Relaxed surfaces of RuFe3Si4Sr2 (P4/nmm)

Miller indices refer to the conventional cell with roughly a = 4.1 Å, c = 21.3 Å. A slab's termination, or an adsorbate's site, needn't be the most stable one. Unless it was free, the lattice is the bulk crystal's, which may come from another functional.

A (001) slab (24 Fe, 8 Ru, 32 Si and 16 Sr atoms, net moment 0.2 μB), relaxed in r2SCAN with the first 62 atoms held:
80
Lattice="5.8925 0 0 0 5.8925 0 0 0 56.9553" pbc="T T F"
Sr 4.419 1.473 12.865
Sr 1.473 4.419 12.865
Si 1.473 1.473 14.386
Si 4.419 4.419 14.386
Fe 0 0 15.448
Fe 2.946 0 15.448
Fe 0 2.946 15.448
Fe 2.946 2.946 15.448
Si 4.419 1.473 16.598
Si 1.473 4.419 16.598
Sr 1.473 1.473 18.092
Sr 4.419 4.419 18.092
Si 4.419 1.473 19.597
Si 1.473 4.419 19.597
Ru 0 0 20.671
Ru 2.946 0 20.671
Ru 0 2.946 20.671
Ru 2.946 2.946 20.671
Si 1.473 1.473 21.746
Si 4.419 4.419 21.746
Sr 4.419 1.473 23.251
Sr 1.473 4.419 23.251
Si 1.473 1.473 24.744
Si 4.419 4.419 24.744
Fe 0 0 25.895
Fe 2.946 0 25.895
Fe 0 2.946 25.895
Fe 2.946 2.946 25.895
Si 4.419 1.473 26.957
Si 1.473 4.419 26.957
Sr 1.473 1.473 28.478
Sr 4.419 4.419 28.478
Si 4.419 1.473 30.029
Si 1.473 4.419 30.029
Fe 0 0 31.06
Fe 2.946 0 31.06
Fe 0 2.946 31.06
Fe 2.946 2.946 31.06
Si 1.473 1.473 32.091
Si 4.419 4.419 32.091
Sr 4.419 1.473 33.643
Sr 1.473 4.419 33.643
Si 1.473 1.473 35.164
Si 4.419 4.419 35.164
Fe 0 0 36.226
Fe 2.946 0 36.226
Fe 0 2.946 36.226
Fe 2.946 2.946 36.226
Si 4.419 1.473 37.376
Si 1.473 4.419 37.376
Sr 1.473 1.473 38.869
Sr 4.419 4.419 38.869
Si 4.419 1.473 40.374
Si 1.473 4.419 40.374
Ru 0 0 41.449
Ru 2.946 0 41.449
Ru 0 2.946 41.449
Ru 2.946 2.946 41.449
Si 1.473 1.473 42.524
Si 4.419 4.419 42.524
Sr 4.419 1.473 44.029
Sr 1.473 4.419 44.029
Sr 4.419 4.419 7.905
Si 4.419 1.473 9.233
Si 1.473 4.419 9.233
Fe 0.035 0.035 10.265
Fe 2.91 0.036 10.322
Fe 0.036 2.91 10.322
Fe 2.912 2.912 10.265
Si 4.419 4.419 11.254
Si 1.473 1.473 11.419
Si 4.419 4.419 45.47
Si 1.473 1.473 45.63
Fe 2.984 2.984 46.634
Fe 5.854 2.984 46.634
Fe 2.984 5.854 46.634
Fe 5.854 5.854 46.634
Si 4.419 1.473 47.633
Si 1.473 4.419 47.633
Sr 1.473 1.473 48.968

A (001) slab (12 Fe, 4 Ru, 16 Si and 8 Sr atoms, net moment 0.5 μB), relaxed in r2SCAN with the first 30 atoms held:
40
Lattice="4.1666 0 0 0 4.1666 0 0 0 55.4343" pbc="T T F"
Sr 2.083 0 12.865
Si 0 2.083 14.386
Fe 0 0 15.448
Fe 2.083 2.083 15.448
Si 2.083 0 16.598
Sr 0 2.083 18.092
Si 2.083 0 19.597
Ru 0 0 20.671
Ru 2.083 2.083 20.671
Si 0 2.083 21.746
Sr 2.083 0 23.251
Si 0 2.083 24.744
Fe 0 0 25.895
Fe 2.083 2.083 25.895
Si 2.083 0 26.957
Sr 0 2.083 28.478
Si 2.083 0 30.029
Fe 0 0 31.06
Fe 2.083 2.083 31.06
Si 0 2.083 32.091
Sr 2.083 0 33.643
Si 0 2.083 35.164
Fe 0 0 36.226
Fe 2.083 2.083 36.226
Si 2.083 0 37.376
Sr 0 2.083 38.869
Si 2.083 0 40.374
Ru 0 0 41.449
Ru 2.083 2.083 41.449
Si 0 2.083 42.524
Sr 0 2.083 7.795
Si 2.083 0 9.157
Fe 0 0 10.252
Fe 2.083 2.083 10.303
Si 0 2.083 11.338
Sr 2.083 0 44.136
Si 0 2.083 45.699
Fe 0 0 46.737
Fe 2.083 2.083 46.737
Si 2.083 0 47.692
